Relaxed structures: Pnma MoO3(100) on P63mc CdSe(11-20)

4 cells of MoO3(100) on 1 of CdSe(11-20), with [010] along [0001]; the film is strained by −3.9% and −4.4% in the plane and +5.5% along its normal. The learned potential PET-MAD placed the film on the substrate, for up to three pairs of terminations. DFT then relaxed up to 6 Å on each side of the interface, with the rest of the substrate held and the rest of the film rigid, and the same atoms of each slab alone.

The strained slab of Pnma MoO3(100) alone (24 Mo and 72 O atoms), relaxed in r2SCAN+rVV10:
96
Lattice="7.0487 0 0 0 7.4971 0 0 0 34.56" pbc="T T F"
O 3.369 0.086 6.842
O 3.391 3.525 6.823
O 6.893 3.835 6.842
O 6.916 7.273 6.823
Mo 6.863 0.015 8.47
Mo 3.383 0.052 8.506
Mo 3.338 3.764 8.47
Mo 6.907 3.801 8.506
O 6.604 1.761 8.603
O 3.08 5.509 8.603
O 3.611 1.758 8.906
O 0.086 5.506 8.907
O 1.586 0.05 9.131
O 1.601 3.289 9.093
O 5.111 3.798 9.131
O 5.126 7.037 9.093
O 6.881 3.327 11.03
O 3.356 7.075 11.03
O 6.87 0.126 11.065
O 3.346 3.874 11.065
O 1.889 1.634 11.426
O 4.852 1.643 11.382
O 1.327 5.392 11.382
O 5.414 5.382 11.425
Mo 1.612 3.358 11.672
Mo 5.085 3.371 11.669
Mo 1.56 7.12 11.669
Mo 5.136 7.106 11.672
O 1.577 3.469 13.336
O 5.101 3.469 13.336
O 1.577 7.218 13.336
O 5.101 7.218 13.336
O 3.327 1.607 14.017
O 6.852 1.607 14.017
O 3.327 5.355 14.017
O 6.852 5.355 14.017
Mo 3.327 1.525 15.69
Mo 6.851 1.525 15.69
Mo 3.327 5.274 15.69
Mo 6.851 5.274 15.69
O 3.328 3.547 15.998
O 6.852 3.547 15.998
O 3.328 7.295 15.998
O 6.852 7.295 15.998
O 1.565 1.78 16.317
O 5.089 1.78 16.317
O 1.565 5.529 16.317
O 5.089 5.529 16.317
O 3.315 1.717 18.216
O 6.839 1.717 18.216
O 3.315 5.466 18.216
O 6.839 5.466 18.216
O 1.553 3.702 18.54
O 5.077 3.702 18.54
O 1.553 7.451 18.54
O 5.077 7.451 18.54
Mo 1.552 1.976 18.843
Mo 5.076 1.976 18.843
Mo 1.552 5.724 18.843
Mo 5.076 5.724 18.843
O 1.55 1.895 20.513
O 5.074 1.895 20.513
O 1.55 5.644 20.513
O 5.074 5.644 20.513
O 3.32 0.016 21.205
O 6.844 0.016 21.205
O 3.32 3.765 21.205
O 6.844 3.765 21.205
Mo 3.321 0.096 22.874
Mo 6.845 0.096 22.874
Mo 3.321 3.844 22.874
Mo 6.845 3.844 22.874
O 3.325 1.829 23.187
O 6.849 1.829 23.187
O 3.325 5.578 23.187
O 6.849 5.578 23.187
O 1.562 3.606 23.516
O 5.086 3.606 23.516
O 1.562 7.354 23.516
O 5.086 7.354 23.516
O 3.325 3.676 25.525
O 6.849 3.676 25.525
O 3.325 7.424 25.525
O 6.849 7.424 25.525
O 1.561 1.703 25.857
O 5.085 1.703 25.857
O 1.561 5.452 25.857
O 5.085 5.452 25.857
Mo 1.565 3.445 26.168
Mo 5.089 3.445 26.168
Mo 1.565 7.194 26.168
Mo 5.089 7.194 26.168
O 1.565 3.527 27.83
O 5.09 3.527 27.83
O 1.565 7.275 27.83
O 5.09 7.275 27.83
